Relaxed structures: amorphous Ta50Nb44Si6 oxide

A learned potential made each cell by melting and quenching, and DFT then relaxed it at 0 K.

A cell of the glass, with its volume free (Nb12O69Si2Ta14), relaxed in r2SCAN+rVV10:
97
Lattice="11.2928 0 0 0 11.2928 0 0 0 11.2928" pbc="T T T"
O 7.837 0.725 0.08
O 7.996 7.8 0.175
O 0.084 4.771 0.299
O 6.311 3.777 0.399
O 8.764 4.894 0.384
O 4.081 5.54 0.396
O 2.937 9.704 0.386
Nb 3.421 7.858 0.508
O 9.719 9.969 0.472
Ta 3.263 0.219 0.815
Ta 0.498 2.558 0.778
O 1.504 0.955 0.999
O 10.255 1.353 1.02
O 5.16 0.038 1.091
O 5.13 8.177 1.359
Ta 8.938 0.13 1.562
O 1.993 3.423 1.636
Nb 5.001 4.501 1.683
Ta 6.977 8.236 1.705
O 7.47 9.962 1.752
Ta 9.922 5.025 1.889
O 5.101 2.587 2.199
O 10.712 3.408 2.275
O 6.17 5.764 2.336
O 10.868 6.628 2.33
O 2.579 7.43 2.37
O 7.617 1.173 2.613
Ta 5.755 0.905 2.681
O 3.427 0.563 2.817
O 3.734 4.601 3.128
Si 2.266 3.918 3.175
O 8.651 5.035 3.263
O 9.603 10.648 3.265
Nb 1.139 7.039 3.41
O 7.61 7.601 3.359
O 1.244 5.081 3.641
O 5.773 10.428 3.724
O 1.01 0.155 3.793
O 0.382 8.768 3.84
Si 2.387 0.978 4.031
O 2.179 2.581 4.097
Ta 7.114 5.85 4.155
Nb 10.903 10.375 4.519
O 5.65 1.438 4.626
O 6.34 4.116 4.675
O 5.46 6.677 5.028
O 1.612 7.031 5.336
O 2.926 0.463 5.458
O 10.409 0.773 5.529
Ta 6.399 10.72 5.457
Ta 6.533 2.637 5.817
O 7.995 6.045 5.775
O 7.666 0.815 6.009
O 6.588 8.976 6.059
O 10.137 9.464 6.087
O 8.337 3.173 6.371
O 10.372 6.298 6.445
O 5.074 11.057 6.64
Ta 5.349 7.493 6.668
Ta 9.485 1.713 6.795
O 1.595 4.483 6.778
Nb 0.851 6.177 6.809
O 3.893 8.728 6.807
O 1.259 10.054 6.851
Nb 3.176 10.525 6.889
O 5.407 2.619 7.25
Nb 8.59 6.502 7.547
O 10.971 2.618 7.553
O 4.36 6.145 7.72
Nb 11.123 9.136 7.709
O 6.838 7.159 7.84
O 2.62 2.424 8.058
O 0.921 7.596 8.158
O 9.091 0.68 8.296
O 9.387 8.059 8.325
Nb 1.118 3.466 8.425
O 3.271 0.002 8.485
O 0.007 5.158 8.679
O 8.566 5.207 8.796
Nb 4.265 1.906 8.918
O 5.826 0.715 9.121
O 10.763 9.899 9.318
O 7.756 2.654 9.538
O 2.315 5.079 9.493
Ta 4.222 5.601 9.539
Ta 7.612 0.626 9.56
O 4.504 3.595 9.563
O 7.896 9.987 9.617
O 6.144 5.519 9.789
O 4.09 7.495 10.089
O 0.704 2.72 10.184
Nb 0.524 6.047 10.323
Ta 9.259 8.859 10.345
Nb 7.489 4.31 10.358
O 10.454 7.28 10.533
O 3.615 1.362 10.667
O 1.758 7.15 11.207

A cell of the glass, with its volume free (Nb13O72SiTa15), relaxed in r2SCAN+rVV10:
101
Lattice="11.4047 0 0 0 11.4047 0 0 0 11.4047" pbc="T T T"
O 3.331 5.47 0.017
Ta 10.315 1.676 0.133
O 4.792 8.591 0.24
Ta 3.808 3.614 0.318
O 8.462 1.559 0.585
O 2.092 7.895 0.561
Nb 4.586 10.398 0.634
O 2.767 11.257 0.578
O 7.394 3.845 1.115
O 7.572 8.698 1.071
O 5.834 0.314 1.245
O 10.652 0.043 1.316
Nb 6.792 1.93 1.464
O 5.055 2.903 1.497
O 2.288 3.456 1.489
O 11.012 2.721 1.638
Ta 1.079 0.059 1.653
Nb 1.535 7.761 2.338
O 1.277 9.758 2.278
Nb 0.689 4.078 2.416
O 10.435 5.119 2.391
O 1.541 5.901 2.442
O 4.209 10.013 2.487
O 11.055 7.763 2.61
O 8.137 6.642 2.86
Nb 7.61 8.486 2.881
O 7.243 1.776 3.207
O 1.155 1.043 3.289
O 5.888 8.241 3.398
Ta 9.939 6.525 3.485
O 7.774 10.398 3.451
O 2.768 7.977 3.833
Ta 4.252 9.053 4.149
O 0.688 3.849 4.23
O 9.564 1.365 4.422
O 9.137 8.328 4.399
Nb 7.882 0.436 4.572
O 10.846 10.447 4.643
Nb 11.369 0.805 4.764
O 10.669 5.995 5.101
O 3.77 10.599 5.106
O 6.184 0.585 5.4
O 9.376 4.009 5.731
O 5.051 8.444 5.827
O 3.434 1.827 5.877
Ta 9.896 9.26 5.947
O 0.03 2.29 6.13
Ta 11.399 4.421 6.092
O 8.67 10.871 6.098
O 1.157 0.17 6.19
Ta 4.531 0.4 6.395
O 0.14 8.506 6.455
O 1.193 5.896 6.678
O 1.842 3.705 6.756
O 4.012 6.376 6.765
Ta 1.824 1.777 7.045
O 6.639 3.646 7.062
O 8.877 8.232 7.192
Ta 8.489 3.946 7.343
O 2.738 9.038 7.487
O 8.894 1.994 7.606
Nb 2.727 5.296 7.649
Ta 4.391 8.112 7.577
O 5.098 10.33 7.669
O 10.589 10.379 7.688
O 5.586 1.413 7.796
O 8.161 5.815 7.808
O 10.562 4.307 7.914
O 3.138 0.615 8.007
Nb 0.961 9.235 8.101
Nb 9.277 0.287 8.233
O 4.072 3.909 8.183
Si 8.862 7.154 8.394
O 7.682 10.896 8.647
Ta 5.736 3.141 8.731
O 1.229 1.881 8.839
O 10.325 6.686 8.907
O 3.301 6.856 8.996
O 5.629 8.075 9.011
O 1.499 5.127 9.219
Ta 5.88 11.351 9.214
O 7.59 3.738 9.345
O 1.02 7.972 9.365
O 1.3 10.588 9.407
O 8.133 7.871 9.671
O 9.973 0.617 9.886
Nb 10.824 5.06 9.85
Ta 2.326 0.677 9.956
O 6.129 1.627 10.089
O 4.136 11.06 10.121
O 3.369 2.313 10.492
O 10.536 3.257 10.46
O 5.43 4.121 10.48
Nb 2.126 6.591 10.522
Ta 6.584 8.232 10.718
O 6.377 10.217 10.721
O 9.106 5.374 10.763
Nb 7.343 4.814 11.002
O 0.909 1.156 11.303
O 0.446 5.816 11.252
O 6.468 6.447 11.375

A cell of the glass, with its volume free (Nb12O69Si2Ta14), relaxed in r2SCAN+rVV10:
97
Lattice="11.2135 0 0 0 11.2135 0 0 0 11.2135" pbc="T T T"
O 8.624 10.226 0.114
O 9.361 5.713 0.222
Nb 10.159 11.139 0.449
O 4.464 11.028 1.012
O 5.225 3.346 1.062
O 8.201 3.321 1.117
Ta 8.434 6.931 1.43
Si 4.69 6.31 1.509
O 10.061 7.866 1.61
O 9.453 1.146 1.721
O 6.274 6.71 1.801
O 11.143 10.24 1.771
O 6.574 1.002 2.236
O 4.137 7.638 2.342
O 4.107 5.106 2.425
Si 11.007 8.808 2.524
O 8.448 5.462 2.645
Nb 8.04 1.956 2.679
O 1.286 8.263 2.695
Ta 4.824 0.007 2.838
O 3.966 1.799 2.82
Nb 4.808 3.428 2.992
O 5.971 9.64 3.12
O 7.988 7.934 3.239
O 3.371 10.142 3.41
O 6.659 3.363 3.538
Nb 5.973 7.829 3.568
Ta 2.767 8.365 3.898
O 0.721 4.094 3.986
O 10.308 8.91 3.994
O 9.204 3.371 4.118
O 6.251 5.879 4.228
O 2.456 6.446 4.231
O 8.295 0.972 4.273
Ta 7.826 4.911 4.347
O 3.678 3.787 4.516
O 5.274 0.653 4.826
O 4.5 7.974 4.88
Ta 2.203 4.813 5.016
Nb 8.876 8.279 5.067
O 9.04 6.249 5.19
Ta 10.802 3.219 5.261
O 6.812 8.035 5.487
O 2 8.957 5.507
O 8.299 9.986 5.562
O 10.503 1.403 5.665
Ta 8.828 0.529 6.05
O 7.298 4.303 6.208
O 2.766 0.223 6.307
O 1.337 3.376 6.299
O 0.675 6.092 6.286
Nb 4.493 0.751 6.496
O 10.051 4.23 6.59
O 10.031 8.104 6.674
O 3.02 5.178 6.79
O 4.541 9.83 6.827
Nb 5.413 8.012 6.901
O 7.57 1.512 7.04
O 3.982 2.56 6.969
Ta 9.856 6.049 7.294
Ta 2.571 9.654 7.266
O 8.067 6.664 7.527
O 3.406 7.754 7.529
O 9.715 10.775 7.485
O 5.517 6.193 7.589
Ta 7.022 5.048 7.847
Nb 1.723 6.509 7.779
O 0.955 10.746 7.834
Ta 2.593 3.48 7.919
O 1.2 8.415 8.116
O 6.496 8.634 8.242
O 5.228 0.644 8.331
Nb 10.607 9.347 8.296
O 1.486 2.076 8.554
O 11.014 6.529 8.638
O 6.166 3.487 8.722
O 8.835 4.757 8.719
Ta 7.025 1.563 8.946
O 1.803 5.033 8.908
O 3.076 10.414 9.098
O 9.109 8.704 9.151
O 7.642 11.064 9.219
Nb 1.315 0.493 9.561
O 3.665 3.479 9.568
O 8.466 2.392 9.834
Nb 7.387 9.256 9.943
O 11.186 10.118 10.062
Ta 4.466 0.128 10.304
O 5.589 9.794 10.366
O 5.704 1.653 10.469
O 6.872 4.988 10.499
Ta 5.141 3.987 10.564
O 2.736 0.956 10.722
O 11.166 1.263 10.689
Nb 8.541 4.176 10.73
O 4.476 5.742 11.197
O 7.547 7.839 11.183

A cell of the glass, with its volume free (Nb12O69Si2Ta14), relaxed in r2SCAN+rVV10:
97
Lattice="11.1612 0 0 0 11.1612 0 0 0 11.1612" pbc="T T T"
O 8.046 9.791 0.06
O 9.727 0.775 0.217
Nb 0.807 1.158 0.157
O 3.946 8.687 0.212
O 9.477 4.436 0.294
O 4.836 2.896 0.486
O 6.887 7.505 0.477
O 2.516 1.689 0.591
Ta 9.274 2.584 0.729
O 6.704 4.821 0.89
Nb 0.068 7.325 0.895
Nb 9.741 10.123 0.873
O 0.563 5.417 1.052
O 9.381 6.729 1.329
O 0.447 10.897 1.293
Ta 4.262 1.191 1.363
O 0.012 2.701 1.656
Nb 7.603 6.19 1.709
O 6.187 0.752 1.934
O 3.437 10.672 1.926
O 1.472 8.14 1.963
Nb 3.256 8.777 2.002
O 10.289 8.776 2.141
O 3.63 6.657 2.287
O 8.566 2.251 2.46
Ta 0.533 4.315 2.634
O 8.872 10.668 2.672
O 4.045 2.114 3.007
O 8.343 4.784 3.006
Nb 7.45 0.695 3.204
O 2.218 4.109 3.221
O 6.495 6.779 3.178
O 4.328 8.66 3.524
O 11.044 5.818 3.66
Ta 4.681 6.675 3.764
O 10.628 3.283 4.048
Nb 10.329 9.555 4.048
O 4.571 4.785 4.209
Ta 8.772 3.611 4.343
O 0.863 9.714 4.253
Ta 3.549 3.169 4.506
O 7.424 2.202 4.603
O 6.451 11.106 4.578
O 9.792 7.899 4.805
O 1.862 2.177 4.984
O 9.65 10.82 5.26
O 4.769 2.099 5.498
Nb 10.576 6.3 5.513
O 9.023 4.989 5.568
O 3.967 7.066 5.609
O 1.143 7.242 5.819
Ta 0.412 2.821 5.986
O 0.445 4.69 6.027
Ta 6.324 1.179 6.129
O 9.834 2.104 6.091
O 3.13 3.949 6.375
Ta 2.66 7.572 6.805
O 2.746 9.486 6.836
O 7.717 0.056 6.868
O 0.541 0.254 7.091
Ta 9.541 0.295 7.137
O 7.104 2.714 7.06
O 10.059 6.952 7.347
O 5.266 0.365 7.522
O 0.901 2.897 7.828
O 2.417 5.984 7.924
Nb 2.567 3.823 8.083
Nb 1.582 10.307 8.143
O 9.803 9.851 8.173
O 0.903 8.592 8.427
O 9.072 1.53 8.533
O 3.131 2.024 8.706
O 9.485 4.206 8.657
Ta 7.863 3.05 8.764
Ta 10.069 8.05 8.827
O 3.739 7.766 8.901
Nb 4.635 1.037 9.142
O 4.051 4.432 9.163
O 3.471 10.314 9.18
O 5.851 2.442 9.256
O 6.928 4.688 9.375
O 8.256 7.952 9.392
O 5.902 9.115 9.694
O 1.101 0.125 9.791
O 1.548 4.684 9.764
Si 4.286 9.045 9.826
Ta 2.948 6.2 9.899
Ta 10.723 4.565 10.004
O 10.602 6.513 10.038
O 10.958 2.664 10.408
Si 7.225 8.583 10.479
Nb 5.507 4.27 10.571
O 7.866 2.508 10.67
O 1.73 7.19 10.821
O 10.593 8.84 10.814
O 4.908 0.342 10.869
O 4.424 5.845 11.035

A cell of the glass, with its volume free (Nb14O72SiTa14), relaxed in r2SCAN+rVV10:
101
Lattice="11.3411 0 0 0 11.3411 0 0 0 11.3411" pbc="T T T"
O 11.162 7.232 0.373
O 10.242 11.268 0.461
Nb 1.809 6.499 0.596
O 1.597 1.683 0.749
O 5.959 4.025 0.67
O 5.78 6.954 0.68
O 3.43 5.562 0.76
O 8.402 6.893 0.844
Nb 11.2 1.449 1.253
O 7.105 9.38 1.519
O 0.888 5.217 1.595
Nb 7.227 0.027 1.817
O 7.292 1.965 1.797
O 1.869 7.94 1.869
Si 6.403 3.281 2.049
Ta 7.097 7.636 1.982
O 10.801 2.947 2.415
O 0.065 0.368 2.82
O 5.044 2.908 2.793
O 7.274 4.402 2.867
O 5.734 11.199 2.872
O 8.669 11.162 2.919
O 2.189 3.656 3.241
Nb 0.331 4.374 3.214
O 5.75 7.218 3.298
O 9.825 5.264 3.404
O 8.557 7.571 3.404
O 3.365 0.938 3.679
Ta 1.924 8.149 3.727
O 3.348 9.516 3.666
O 11.295 8.765 3.778
O 0.649 6.405 3.94
O 3.191 6.768 4.032
Ta 3.62 2.865 4.103
Nb 10.258 7.204 4.207
Nb 10.181 0.1 4.266
Ta 4.427 10.931 4.344
Ta 8.153 4.795 4.515
O 9.777 1.689 4.729
Ta 4.911 6.346 4.756
O 4.418 4.507 4.89
O 0.302 3.856 5.082
O 6.814 5.862 5.176
O 5.207 1.614 5.305
O 6.217 10.315 5.361
O 7.717 3.272 5.475
O 2.541 2.415 5.619
O 9.428 5.915 5.628
O 9.185 10.236 5.575
O 0.355 11.003 5.587
O 1.808 8.53 5.719
O 4.687 7.611 6.142
O 10.499 7.941 6.129
O 3.76 10.458 6.103
Ta 6.458 2.216 6.507
Ta 1.195 3.268 6.627
Ta 7.583 10.232 6.573
Nb 0.179 9.57 6.676
O 7.744 0.886 6.906
O 7.8 8.317 6.972
Ta 3.395 8.816 6.955
Ta 9.049 6.979 7.249
O 0.14 1.997 7.396
O 5.743 3.687 7.492
O 0.782 4.985 7.506
O 2.968 3.879 7.584
O 8.041 5.484 7.738
O 2.744 7.055 7.88
O 1.696 9.528 7.943
O 10.431 10.018 8.099
O 5.654 1.389 8.308
O 3.017 1.526 8.412
O 9.495 3.376 8.478
O 7.132 10.39 8.474
Nb 2.25 5.478 8.597
O 4.072 9.282 8.647
Ta 4.323 2.911 8.678
O 10.027 7.141 8.811
Nb 10.747 2.283 9.307
Nb 8.002 4.402 9.325
Ta 7.297 0.708 9.403
O 9.235 0.698 9.382
O 4.006 4.859 9.543
O 0.515 0.585 9.707
O 7.313 2.68 9.74
O 1.169 3.042 9.661
O 6.515 5.495 9.831
Nb 2.531 9.398 9.856
Nb 10.401 10.391 10.119
Nb 2.284 1.47 10.211
O 1.353 5.861 10.17
O 0.632 9.402 10.312
O 3.948 2.471 10.511
O 9.23 5.182 10.462
O 9.215 8.987 10.516
O 2.945 11.011 10.668
Nb 9.662 7.094 10.798
O 2.927 7.935 10.831
O 6.989 0.166 11.142
O 10.34 2.482 11.142
Ta 5.129 5.438 11.154

A cell of the glass, with its volume free (Nb12O69Si2Ta14), relaxed in r2SCAN+rVV10:
97
Lattice="11.3312 0 0 0 11.3312 0 0 0 11.3312" pbc="T T T"
O 2.878 9.212 0.026
Nb 3.739 1.901 0.079
O 7.086 3.751 0.09
O 8.53 7.41 0.175
O 0.483 4.235 0.337
Ta 7.622 5.642 0.301
O 9.531 10.187 0.443
O 0.388 8.529 0.564
Si 0.426 2.778 1.048
O 4.129 3.386 1.047
O 3.823 0.346 1.163
O 8.614 1.246 1.339
O 5.88 6.129 1.353
O 2.679 6.715 1.453
O 1.922 2.292 1.559
O 4.703 8.536 1.763
Ta 3.447 9.952 1.795
O 10.992 0.147 2.042
Nb 11.109 9.621 2.019
O 8.124 5.371 2.173
O 10.705 2.758 2.265
Ta 4.446 6.688 2.297
O 9.594 8.602 2.473
O 1.765 9.65 2.48
Nb 3.176 3.37 2.882
O 1.494 4.396 3.05
Ta 9.612 1.362 3.063
O 4.043 4.981 3.149
O 5.176 2.366 3.197
O 8.111 2.42 3.58
O 8.896 11.013 3.62
O 10.25 5.824 3.714
O 4.165 10.228 3.673
Ta 8.415 5.886 3.931
O 7.739 7.64 3.935
O 4.444 7.378 4.133
O 1.118 7.313 4.226
Ta 8.958 9.168 4.249
O 11.032 9.633 4.154
Nb 6.434 2.59 4.43
Nb 0.791 5.473 4.396
O 3.148 2.757 4.621
O 7.052 4.578 4.566
O 10.611 1.738 4.756
Nb 4.078 8.964 5.027
O 6.685 1.027 5.501
O 2.256 5.12 5.536
O 9.824 8.07 5.582
Ta 0.536 8.594 5.605
O 7.706 9.88 5.558
O 11.002 4.645 5.739
O 2.384 9.109 5.822
O 5.414 3.54 5.987
O 8.528 5.853 6.094
Ta 10.523 2.91 6.184
O 8.699 3.228 6.231
O 5.308 9.078 6.328
Nb 3.332 3.749 6.4
Si 7.504 11.268 6.39
O 1.345 2.873 6.578
Nb 7.139 4.537 6.672
O 9.012 0.391 6.833
O 11.233 9.964 6.84
O 0.276 7.204 6.911
Nb 9.722 6.957 7.38
O 6.163 5.785 7.525
O 7.907 7.868 7.525
O 3.753 5.153 7.619
O 6.667 10.86 7.725
O 3.36 2.466 7.81
Ta 10.598 0.015 7.88
O 10.727 2.006 7.913
Nb 6.489 8.913 7.975
O 7.191 3.432 8.253
O 1.12 0.366 8.42
Ta 1.53 2.22 8.424
O 9.988 5.411 8.359
O 5.168 7.94 8.755
O 9.942 8.075 8.971
O 0.751 3.849 9.066
Nb 4.833 5.877 9.112
O 9.888 10.796 9.487
O 5.044 4.084 9.701
O 7.454 9.301 9.755
Ta 6.598 2.808 9.925
O 8.163 1.559 10.051
Ta 11.033 5.034 10.091
O 3.356 6.609 10.142
O 2.378 2.035 10.2
O 6.511 6.102 10.165
O 0.64 6.621 10.196
O 5.284 1.498 10.389
Nb 9.043 8.825 10.461
O 9.3 4.995 10.86
Ta 9.463 0.759 11.133
O 11.041 1.811 11.183
Ta 2.045 7.532 11.224
